Relaxed structures from a DFT study of a regular Si-O bond near the interface of Al2O3 on Si(001)

They can include metastable forms and reference structures, such as a clean host or a free molecule. Learned potentials proposed many of the starting structures, and made any amorphous part.

A reaction's end (Al54H6O94Si104), relaxed in r2SCAN:
258
Lattice="10.8885 0 0 0 10.8885 0 0.0498 0.3116 31.9149" pbc="T T T"
O 1.452 4.248 0.022
O 4.034 7.093 0.099
Si 8.368 2.579 0.547
Si 0.237 5.297 0.52
Si 5.105 5.922 0.529
Si 6.002 10.431 0.49
Si 7.733 8.764 0.632
Si 10.693 0.436 0.68
Si 2.562 3.192 0.687
Si 3.043 8.255 0.707
Si 6.862 1.339 1.836
Si 1.38 6.965 1.799
Si 6.802 6.976 1.835
Si 1.429 1.552 1.949
Si 9.564 4.167 1.867
Si 9.489 9.696 1.879
Si 4.101 4.344 1.977
Si 4.309 9.681 1.993
Si 5.511 2.842 3.146
Si 2.839 0.158 3.225
Si 8.203 5.592 3.155
Si 0.031 8.315 3.167
Si 8.202 0.139 3.342
Si 0.004 2.858 3.314
Si 2.704 5.664 3.304
Si 5.539 8.272 3.367
Si 6.852 4.221 4.537
Si 1.413 9.678 4.543
Si 4.151 1.541 4.591
Si 1.378 4.252 4.635
Si 9.554 6.96 4.555
Si 9.561 1.505 4.675
Si 4.101 6.964 4.666
Si 6.876 9.646 4.701
Si 5.487 5.566 5.942
Si 0.067 0.13 5.956
Si 5.484 0.163 5.982
Si 2.765 2.88 5.958
Si 8.189 2.895 5.972
Si 0.016 5.617 5.965
Si 2.744 8.342 5.974
Si 8.242 8.288 6.006
Si 1.407 1.505 7.323
Si 6.844 1.525 7.346
Si 4.126 4.231 7.315
Si 9.554 4.25 7.333
Si 6.842 6.928 7.328
Si 1.393 6.97 7.333
Si 4.107 9.69 7.337
Si 9.603 9.673 7.334
Si 2.749 0.148 8.7
Si 8.23 0.15 8.682
Si 0.028 2.866 8.679
Si 5.472 2.89 8.688
Si 2.771 5.594 8.672
Si 8.202 5.595 8.705
Si 0.051 8.329 8.703
Si 5.48 8.312 8.679
Si 4.114 1.519 10.027
Si 1.395 4.235 10.025
Si 9.56 6.987 10.043
Si 6.861 9.674 10.034
Si 9.562 1.512 10.079
Si 6.84 4.236 10.059
Si 4.132 6.941 10.055
Si 1.391 9.68 10.083
Si 5.513 0.189 11.357
Si 2.74 2.854 11.38
Si 8.165 2.864 11.431
Si 0.032 5.616 11.364
Si 5.53 5.616 11.437
Si 2.759 8.293 11.404
Si 8.205 8.323 11.433
Si 0.021 0.143 11.462
Si 4.159 4.179 12.692
Si 9.52 4.299 12.706
Si 4.178 9.685 12.654
Si 1.397 1.518 12.795
Si 6.814 1.502 12.833
Si 1.376 6.936 12.767
Si 9.514 9.688 12.843
Si 6.898 6.969 12.854
Si 10.831 2.944 14.038
Si 2.817 5.526 13.998
Si 2.849 10.983 14.041
Si 5.531 8.439 14.092
Si 5.434 2.871 14.185
Si 8.251 5.568 14.244
Si 10.876 8.277 14.152
Si 8.136 0.159 14.257
Si 4.143 6.991 15.239
Si 1.425 4.198 15.344
Si 1.429 9.673 15.358
Si 4.071 1.459 15.545
Si 9.479 1.668 15.502
Si 6.794 4.21 15.582
Si 9.597 6.956 15.675
Si 6.755 9.718 15.711
Si 0.419 0.588 16.401
Si 2.103 2.262 16.515
Si 2.67 8.142 16.611
Si 0.514 5.813 16.745
Si 5.689 5.976 16.655
Si 7.996 8.156 17.007
Si 5.585 0.474 17.102
Si 7.952 2.722 17.05
O 1.577 7.014 17.162
O 6.872 6.968 17.266
O 7.012 1.344 17.516
H 0.127 0.311 17.838
O 4.804 3.071 17.818
H 4.879 5.597 17.82
O 3.596 8.712 17.796
O 2.17 2.349 18.197
H 3.913 2.878 18.154
O 0.433 5.043 18.195
O 8.536 8.789 18.388
O 8.318 3.336 18.482
H 5.171 3.69 18.483
O 5.217 0.344 18.746
Al 1.029 3.633 19.245
Al 1.61 0.849 19.27
O 1.509 10.027 19.283
Al 7.029 0.885 19.408
Al 3.746 8.263 19.452
O 8.792 0.611 19.617
O 2.485 4.645 19.615
O 5.455 7.624 19.614
O 0.347 2.049 19.685
Al 1.156 6.054 19.736
O 5.36 4.734 19.84
O 7.924 5.594 19.865
Al 8.66 9.637 19.938
Al 6.268 6.156 20.05
O 2.261 7.465 20.003
O 10.696 7.217 20.085
Al 7.709 3.756 20.163
O 6.603 2.314 20.31
O 6.929 10.171 20.349
Al 4.435 0.209 20.415
Al 0.869 8.781 20.358
O 2.896 1.073 20.493
Al 9.849 1.579 20.642
Al 3.868 4.457 20.634
O 0.244 4.697 20.56
Al 9.139 6.613 20.706
O 4.284 9.401 20.705
O 10.184 9.631 20.814
Al 6.031 8.725 20.973
O 8.095 8.092 21.085
O 9.109 3.117 21.186
O 4.137 3.044 21.647
O 6.12 6.596 21.8
O 5.241 0.736 21.913
O 3.402 5.518 22.041
O 10.64 0.924 22.054
Al 2.795 1.926 22.051
Al 5.864 2.502 22.062
O 6.952 4.05 22.055
O 1.394 9.211 22.117
Al 10.463 4.415 22.155
O 9.097 5.675 22.238
O 1.514 3.147 22.359
Al 10.654 10.028 22.526
O 6.228 9.131 22.741
Al 4.673 6.47 22.777
O 7.383 1.663 22.903
Al 8.221 8.436 22.886
Al 6.684 10.926 22.895
Al 8.34 3.111 22.993
Al 2.175 4.652 23.008
O 0.722 5.606 23.069
Al 7.24 5.568 23.102
O 10.011 8.3 23.184
O 8.367 10.21 23.248
O 2.181 0.92 23.342
O 3.998 7.966 23.274
Al 2.444 8.769 23.415
Al 0.424 1.786 23.543
O 10.082 3.157 23.474
O 5.317 2.729 23.971
O 5.502 5.563 24.004
Al 10.914 6.993 23.961
O 7.669 7.144 23.96
O 7.961 4.343 24.319
Al 4.998 9.184 24.279
O 10.754 10.822 24.253
O 3.006 4.106 24.433
O 5.759 10.829 24.497
O 1.48 7.843 24.583
Al 4.767 4.195 24.719
O 3.225 9.778 24.707
Al 9.136 10.482 24.841
Al 2.178 0.447 25.097
Al 5.099 1.422 25.093
O 1.055 2.047 25.32
O 10.258 6.161 25.368
Al 8.88 5.061 25.601
Al 7.408 7.675 25.648
O 5.721 8.289 25.648
O 3.471 1.578 25.714
O 8.559 9.045 25.704
Al 2.326 3.161 25.871
O 8.569 0.612 26.187
Al 2.008 8.432 26.212
O 7.724 6.093 26.447
O 1.457 10.216 26.435
O 4.497 4.337 26.494
O 1.857 4.92 26.536
O 5.892 2.019 26.569
O 9.883 4.222 26.816
O 3.48 7.434 26.761
Al 0.291 5.74 26.921
Al 3.395 5.7 27.07
Al 7.369 1.371 27.183
O 0.81 7.517 27.192
Al 5.194 8.107 27.419
Al 8.237 9.749 27.369
O 2.733 2.897 27.748
Al 4.733 2.858 27.681
O 7.259 8.285 27.685
Al 0.42 10.86 27.737
Al 9.685 2.976 27.998
O 9.949 9.72 27.957
O 7.974 2.649 28.181
Al 7.622 6.584 28.173
O 7.061 10.885 28.217
O 10.624 1.515 28.336
O 5.661 6.538 28.263
O 4.688 9.425 28.374
O 9.447 6.878 28.524
Al 10.649 8.128 28.489
O 0.529 5.22 28.686
O 4.434 1.349 28.771
Al 1.915 4.189 28.907
O 3.322 5.278 28.854
O 1.803 10.933 28.931
Al 2.705 1.536 28.954
O 5.607 3.772 28.958
Al 5.459 10.751 29.118
O 7.966 5.222 29.296
Al 5.01 5.397 29.419
Al 7.289 3.635 29.532
Al 9.82 5.405 29.619
O 9.915 3.512 29.686
O 1.65 2.68 29.909
O 0.568 8.573 29.895
Al 10.85 2.067 30.186
Al 1.404 9.937 30.376
O 5.707 10.919 30.835
O 0.391 0.42 31.03
O 5.535 5.554 31.035
O 7.537 3.156 31.152
O 10.293 6.019 31.164
H 8.201 8.7 31.161
H 3.436 2.884 31.526
O 2.634 9.62 31.491
O 9.785 1.982 31.88

A reaction's end (Al54H6O94Si104), relaxed in r2SCAN:
258
Lattice="10.8885 0 0 0 10.8885 0 0.0498 0.3116 31.9149" pbc="T T T"
O 4.047 7.107 0.088
Si 8.372 2.583 0.543
Si 0.249 5.309 0.504
Si 5.114 5.933 0.52
Si 6.008 10.45 0.488
Si 7.742 8.789 0.623
Si 10.697 0.438 0.685
Si 2.576 3.214 0.67
Si 3.054 8.27 0.691
Si 6.866 1.357 1.838
Si 1.388 6.983 1.783
Si 6.814 6.994 1.815
Si 1.44 1.573 1.93
Si 9.577 4.18 1.851
Si 9.491 9.71 1.886
Si 4.107 4.364 1.973
Si 4.314 9.698 1.983
Si 5.52 2.867 3.14
Si 8.22 5.617 3.132
Si 2.85 0.185 3.211
Si 0.044 8.334 3.158
Si 8.208 0.161 3.344
Si 0.018 2.878 3.3
Si 2.711 5.688 3.295
Si 5.551 8.291 3.35
Si 6.868 4.255 4.516
Si 9.564 6.982 4.543
Si 1.424 9.707 4.527
Si 4.159 1.566 4.582
Si 1.386 4.276 4.624
Si 9.572 1.533 4.665
Si 4.112 6.991 4.652
Si 6.879 9.666 4.693
Si 0.081 0.161 5.942
Si 2.776 2.908 5.947
Si 5.505 5.598 5.922
Si 5.491 0.189 5.971
Si 8.204 2.936 5.954
Si 0.027 5.644 5.953
Si 8.253 8.314 5.993
Si 2.758 8.376 5.956
Si 1.418 1.535 7.315
Si 6.853 1.568 7.314
Si 4.146 4.266 7.293
Si 9.569 4.284 7.327
Si 1.405 7.006 7.309
Si 6.853 6.959 7.317
Si 4.112 9.722 7.33
Si 9.612 9.708 7.314
Si 8.246 0.211 8.643
Si 2.795 5.638 8.639
Si 2.754 0.18 8.7
Si 0.049 2.904 8.673
Si 5.479 2.917 8.669
Si 8.213 5.628 8.696
Si 5.493 8.349 8.665
Si 0.065 8.367 8.68
Si 4.116 1.559 10.022
Si 1.439 4.279 9.996
Si 6.852 4.253 10.036
Si 4.137 6.981 10.04
Si 9.576 7.034 10.02
Si 6.868 9.755 9.983
Si 9.578 1.549 10.067
Si 1.386 9.715 10.081
Si 5.521 0.235 11.346
Si 0.08 5.665 11.316
Si 2.753 2.898 11.387
Si 8.181 2.894 11.422
Si 5.533 5.63 11.397
Si 2.766 8.339 11.399
Si 8.227 8.433 11.359
Si 0.021 0.183 11.469
Si 9.588 4.334 12.638
Si 4.193 4.201 12.71
Si 6.899 7.071 12.697
Si 4.169 9.75 12.65
Si 6.834 1.521 12.838
Si 1.386 1.572 12.804
Si 1.392 6.975 12.761
Si 9.501 9.742 12.865
Si 2.812 5.535 13.99
Si 8.373 5.798 13.996
Si 5.509 8.423 14.018
Si 2.856 0.177 14.056
Si 10.791 2.962 14.068
Si 10.902 8.345 14.146
Si 5.508 2.907 14.212
Si 8.082 0.17 14.325
Si 4.108 7.034 15.214
Si 1.444 4.188 15.341
Si 6.974 4.525 15.285
Si 1.416 9.766 15.373
Si 4.138 1.428 15.631
Si 9.374 1.741 15.572
Si 9.617 7.003 15.639
Si 6.682 9.595 15.702
Si 0.385 0.682 16.422
Si 5.703 5.999 16.549
Si 2.16 2.292 16.581
Si 2.631 8.175 16.59
Si 0.513 5.812 16.705
H 5.659 3.151 16.885
Si 8.036 3.282 16.99
Si 7.98 8.106 17.018
O 1.54 7.043 17.109
O 6.853 6.921 17.321
Si 5.324 10.912 17.274
O 6.39 2.944 17.483
H 4.973 5.255 17.601
H 6.531 1.758 17.687
O 6.803 0.681 17.826
O 3.593 8.646 17.785
H 0.137 0.339 17.853
O 2.155 2.372 18.249
O 0.428 5.054 18.155
O 8.558 8.734 18.382
O 8.575 3.383 18.498
O 4.597 11.018 18.745
Al 0.948 3.63 19.249
Al 1.625 0.848 19.285
O 1.506 10.017 19.281
Al 3.736 8.227 19.459
Al 7.128 0.748 19.597
O 5.442 7.598 19.58
O 0.341 2.027 19.73
O 2.378 4.648 19.679
Al 1.114 6.051 19.722
O 8.845 0.507 19.752
O 5.288 4.73 19.79
O 7.906 5.545 19.881
Al 6.238 6.107 20.013
O 2.237 7.448 19.985
Al 8.687 9.501 19.976
O 10.682 7.229 20.067
Al 7.776 3.713 20.158
O 6.65 2.273 20.273
O 6.897 10.03 20.323
Al 0.88 8.769 20.364
O 0.058 4.746 20.497
Al 4.27 10.984 20.505
O 2.771 1.007 20.638
Al 3.831 4.418 20.593
Al 9.892 1.514 20.719
Al 9.192 6.486 20.718
O 4.231 9.274 20.825
O 10.209 9.586 20.861
Al 5.988 8.617 21.02
O 8.157 8.013 21.105
O 9.128 3.047 21.24
O 4.102 3.007 21.632
O 6.108 6.625 21.767
O 5.277 0.681 21.862
Al 5.845 2.469 22.031
O 6.946 4.014 22.039
O 3.421 5.511 22.025
O 10.656 0.876 22.139
Al 2.664 2.009 22.071
O 1.414 9.19 22.149
O 1.451 3.304 22.22
Al 10.539 4.323 22.171
O 9.098 5.59 22.279
Al 10.667 9.974 22.561
Al 4.688 6.44 22.771
O 6.222 9.096 22.767
O 7.376 1.63 22.898
Al 8.238 8.386 22.886
Al 6.679 10.892 22.905
Al 8.344 3.077 23.001
Al 2.186 4.702 22.996
Al 7.264 5.519 23.093
O 0.726 5.633 23.061
O 10.019 8.284 23.238
O 8.359 10.166 23.25
O 2.102 1.062 23.429
O 4.005 7.897 23.358
Al 2.469 8.735 23.434
O 10.091 3.094 23.543
Al 0.313 1.657 23.719
O 5.299 2.692 23.949
O 5.513 5.509 23.978
Al 0.037 6.979 23.993
O 7.664 7.102 23.959
O 7.952 4.295 24.332
Al 5.01 9.164 24.286
O 10.714 10.783 24.324
O 2.973 4.049 24.407
O 5.782 10.81 24.515
O 1.492 7.838 24.62
O 3.259 9.84 24.619
Al 4.742 4.157 24.693
Al 9.087 10.427 24.858
Al 2.227 0.437 25.138
Al 5.114 1.405 25.093
O 10.257 6.132 25.381
O 1.022 1.981 25.474
Al 8.874 5.031 25.602
Al 7.388 7.631 25.64
O 3.493 1.582 25.748
O 5.715 8.269 25.67
O 8.529 8.999 25.727
Al 2.308 3.149 25.896
O 8.55 0.574 26.196
Al 1.983 8.377 26.266
O 1.5 10.168 26.445
O 4.471 4.31 26.474
O 1.852 4.913 26.517
O 7.719 6.067 26.453
O 5.902 2.011 26.567
O 9.874 4.2 26.827
O 3.47 7.416 26.783
Al 0.281 5.703 26.934
Al 3.388 5.676 27.076
Al 7.363 1.345 27.193
O 0.789 7.477 27.224
Al 5.195 8.087 27.441
Al 8.221 9.716 27.389
Al 4.718 2.832 27.668
O 7.243 8.261 27.731
Al 0.42 10.85 27.711
O 2.722 2.895 27.774
O 9.951 9.699 27.944
Al 9.682 2.951 28.005
O 7.971 2.622 28.189
Al 7.613 6.558 28.18
O 7.049 10.862 28.228
O 5.647 6.502 28.255
O 10.609 1.487 28.35
O 4.677 9.399 28.398
O 9.436 6.853 28.535
Al 10.63 8.109 28.51
O 0.527 5.186 28.694
O 4.422 1.325 28.761
O 3.312 5.262 28.864
O 1.789 10.919 28.925
Al 2.696 1.518 28.961
O 5.593 3.746 28.952
Al 1.913 4.169 28.956
Al 5.448 10.734 29.125
O 7.956 5.194 29.298
Al 5.002 5.371 29.42
Al 7.275 3.609 29.529
Al 9.81 5.379 29.621
O 9.91 3.491 29.692
O 1.643 2.649 29.935
O 0.552 8.557 29.914
Al 10.839 2.04 30.187
Al 1.392 9.927 30.372
O 5.705 10.935 30.836
O 0.38 0.402 31.037
O 5.532 5.546 31.032
O 7.532 3.144 31.152
O 10.291 6.017 31.154
H 8.218 8.736 31.151
H 3.462 2.917 31.512
O 2.645 9.628 31.47
O 9.785 1.977 31.884
O 1.524 4.585 31.908

A reaction's end (Al54H6O94Si104), relaxed in r2SCAN:
258
Lattice="10.8885 0 0 0 10.8885 0 0.0498 0.3116 31.9149" pbc="T T T"
O 1.452 4.247 0.021
O 4.034 7.092 0.099
Si 8.368 2.578 0.547
Si 0.237 5.297 0.52
Si 5.106 5.921 0.529
Si 6.002 10.431 0.49
Si 7.733 8.764 0.632
Si 10.693 0.435 0.68
Si 2.562 3.192 0.688
Si 3.043 8.255 0.707
Si 6.862 1.339 1.837
Si 1.38 6.965 1.799
Si 6.803 6.975 1.834
Si 1.429 1.552 1.949
Si 9.564 4.167 1.867
Si 9.489 9.695 1.879
Si 4.101 4.344 1.977
Si 4.309 9.681 1.993
Si 5.511 2.842 3.146
Si 2.838 0.158 3.225
Si 8.203 5.592 3.155
Si 0.031 8.315 3.167
Si 8.202 0.138 3.342
Si 0.004 2.857 3.314
Si 2.704 5.663 3.304
Si 5.539 8.271 3.366
Si 6.852 4.22 4.537
Si 1.413 9.677 4.543
Si 4.151 1.541 4.591
Si 1.378 4.251 4.635
Si 9.554 6.96 4.555
Si 9.561 1.504 4.675
Si 4.101 6.963 4.666
Si 6.876 9.646 4.701
Si 5.487 5.565 5.942
Si 0.067 0.129 5.956
Si 5.484 0.163 5.982
Si 2.765 2.879 5.958
Si 8.189 2.894 5.972
Si 0.016 5.616 5.965
Si 2.744 8.342 5.974
Si 8.242 8.287 6.006
Si 1.407 1.504 7.323
Si 6.844 1.524 7.346
Si 4.126 4.231 7.315
Si 9.554 4.25 7.333
Si 6.842 6.928 7.328
Si 1.393 6.97 7.332
Si 4.107 9.689 7.337
Si 9.603 9.672 7.334
Si 2.749 0.147 8.7
Si 8.229 0.149 8.682
Si 0.028 2.866 8.679
Si 5.472 2.889 8.688
Si 2.771 5.594 8.672
Si 8.202 5.595 8.705
Si 0.051 8.329 8.703
Si 5.479 8.311 8.678
Si 4.114 1.518 10.027
Si 1.395 4.234 10.025
Si 9.56 6.987 10.043
Si 6.861 9.674 10.034
Si 9.562 1.511 10.079
Si 6.84 4.235 10.059
Si 4.132 6.94 10.055
Si 1.391 9.679 10.083
Si 5.514 0.188 11.357
Si 2.74 2.854 11.38
Si 8.165 2.863 11.431
Si 0.032 5.616 11.364
Si 5.53 5.615 11.437
Si 2.759 8.292 11.404
Si 8.205 8.322 11.433
Si 0.021 0.142 11.462
Si 4.159 4.179 12.691
Si 9.52 4.298 12.706
Si 4.178 9.684 12.654
Si 1.397 1.517 12.795
Si 6.814 1.501 12.833
Si 1.376 6.935 12.768
Si 9.514 9.687 12.843
Si 6.898 6.968 12.854
Si 10.831 2.943 14.038
Si 2.817 5.526 13.997
Si 2.849 10.983 14.041
Si 5.531 8.439 14.092
Si 5.433 2.87 14.185
Si 8.251 5.567 14.244
Si 10.875 8.276 14.152
Si 8.136 0.158 14.258
Si 4.143 6.991 15.238
Si 1.425 4.197 15.344
Si 1.429 9.672 15.358
Si 4.071 1.458 15.545
Si 9.479 1.668 15.502
Si 6.794 4.209 15.582
Si 9.596 6.955 15.675
Si 6.754 9.718 15.711
Si 0.419 0.588 16.401
Si 2.104 2.262 16.515
Si 2.67 8.142 16.611
Si 0.513 5.812 16.744
Si 5.688 5.975 16.655
Si 7.995 8.155 17.007
Si 5.584 0.474 17.102
Si 7.952 2.722 17.051
O 1.576 7.014 17.161
O 6.871 6.967 17.266
O 7.012 1.343 17.516
H 0.129 0.312 17.838
O 4.806 3.066 17.825
H 4.879 5.595 17.82
O 3.596 8.711 17.796
O 2.17 2.349 18.197
H 3.915 2.873 18.158
O 0.433 5.043 18.195
O 8.535 8.788 18.389
O 8.318 3.335 18.482
H 5.171 3.684 18.493
O 5.217 0.342 18.746
Al 1.028 3.633 19.244
Al 1.609 0.849 19.269
O 1.509 10.027 19.283
Al 7.029 0.884 19.409
Al 3.745 8.262 19.452
O 8.792 0.61 19.617
O 2.484 4.645 19.615
O 5.454 7.624 19.613
O 0.347 2.048 19.685
Al 1.155 6.054 19.736
O 5.359 4.733 19.842
O 7.923 5.593 19.865
Al 8.66 9.636 19.939
Al 6.268 6.156 20.049
O 2.26 7.465 20.003
O 10.696 7.217 20.085
Al 7.709 3.755 20.163
O 6.602 2.313 20.31
Al 4.434 0.208 20.415
Al 0.868 8.781 20.358
O 6.929 10.171 20.351
O 2.895 1.072 20.492
Al 9.849 1.578 20.642
Al 3.867 4.457 20.635
O 0.241 4.698 20.559
Al 9.139 6.612 20.706
O 4.283 9.4 20.706
O 10.183 9.63 20.814
Al 6.03 8.723 20.974
O 8.096 8.091 21.085
O 9.109 3.116 21.187
O 4.135 3.043 21.647
O 6.119 6.597 21.799
O 5.24 0.735 21.913
Al 2.793 1.927 22.05
O 3.401 5.519 22.041
O 10.64 0.923 22.054
Al 5.863 2.501 22.062
O 6.952 4.05 22.054
O 1.393 9.211 22.118
Al 10.464 4.413 22.155
O 9.097 5.673 22.238
O 1.512 3.149 22.356
Al 10.653 10.027 22.526
O 6.227 9.13 22.741
Al 4.673 6.47 22.777
O 7.383 1.662 22.902
Al 8.221 8.435 22.886
Al 6.684 10.926 22.894
Al 8.34 3.111 22.993
Al 2.175 4.652 23.008
O 0.722 5.606 23.068
Al 7.24 5.567 23.102
O 10.01 8.3 23.185
O 8.367 10.209 23.247
O 2.179 0.923 23.342
O 3.998 7.965 23.275
Al 2.444 8.769 23.415
Al 0.422 1.784 23.544
O 10.081 3.156 23.475
O 5.317 2.728 23.97
O 5.501 5.562 24.004
Al 10.914 6.992 23.961
O 7.669 7.143 23.96
O 7.961 4.342 24.319
Al 4.998 9.184 24.279
O 10.753 10.822 24.253
O 3.006 4.104 24.433
O 5.76 10.829 24.497
O 1.48 7.844 24.583
Al 4.766 4.194 24.719
O 3.226 9.78 24.704
Al 9.135 10.482 24.84
Al 2.18 0.447 25.097
Al 5.1 1.421 25.093
O 1.054 2.046 25.322
O 10.258 6.161 25.368
Al 8.88 5.06 25.601
Al 7.407 7.674 25.648
O 5.72 8.289 25.648
O 3.472 1.578 25.714
O 8.558 9.045 25.704
Al 2.325 3.161 25.871
O 8.569 0.612 26.187
Al 2.007 8.43 26.213
O 7.724 6.093 26.447
O 1.457 10.215 26.434
O 4.496 4.337 26.494
O 1.857 4.92 26.535
O 5.892 2.019 26.568
O 9.883 4.221 26.817
O 3.479 7.434 26.762
Al 0.291 5.739 26.922
Al 3.394 5.699 27.07
Al 7.369 1.371 27.183
O 0.809 7.516 27.192
Al 5.194 8.106 27.419
Al 8.236 9.748 27.369
O 2.732 2.896 27.748
Al 4.733 2.857 27.681
O 7.259 8.284 27.686
Al 0.419 10.86 27.736
Al 9.685 2.975 27.998
O 9.949 9.719 27.956
O 7.974 2.648 28.181
Al 7.621 6.583 28.173
O 7.061 10.885 28.217
O 10.624 1.514 28.336
O 5.66 6.538 28.263
O 4.688 9.425 28.375
O 9.447 6.877 28.524
Al 10.648 8.128 28.489
O 0.529 5.219 28.686
O 4.433 1.348 28.771
Al 1.915 4.189 28.909
O 3.322 5.277 28.854
O 1.802 10.932 28.931
Al 2.705 1.535 28.954
O 5.606 3.772 28.958
Al 5.459 10.75 29.118
O 7.966 5.221 29.296
Al 5.009 5.396 29.419
Al 7.288 3.634 29.532
Al 9.819 5.404 29.619
O 9.915 3.511 29.686
O 1.65 2.678 29.91
O 0.567 8.572 29.895
Al 10.85 2.066 30.186
Al 1.404 9.937 30.376
O 5.707 10.919 30.835
O 0.391 0.42 31.03
O 5.534 5.553 31.035
O 7.537 3.155 31.152
O 10.294 6.019 31.164
H 8.201 8.7 31.161
H 3.436 2.883 31.527
O 2.634 9.62 31.491
O 9.785 1.981 31.88
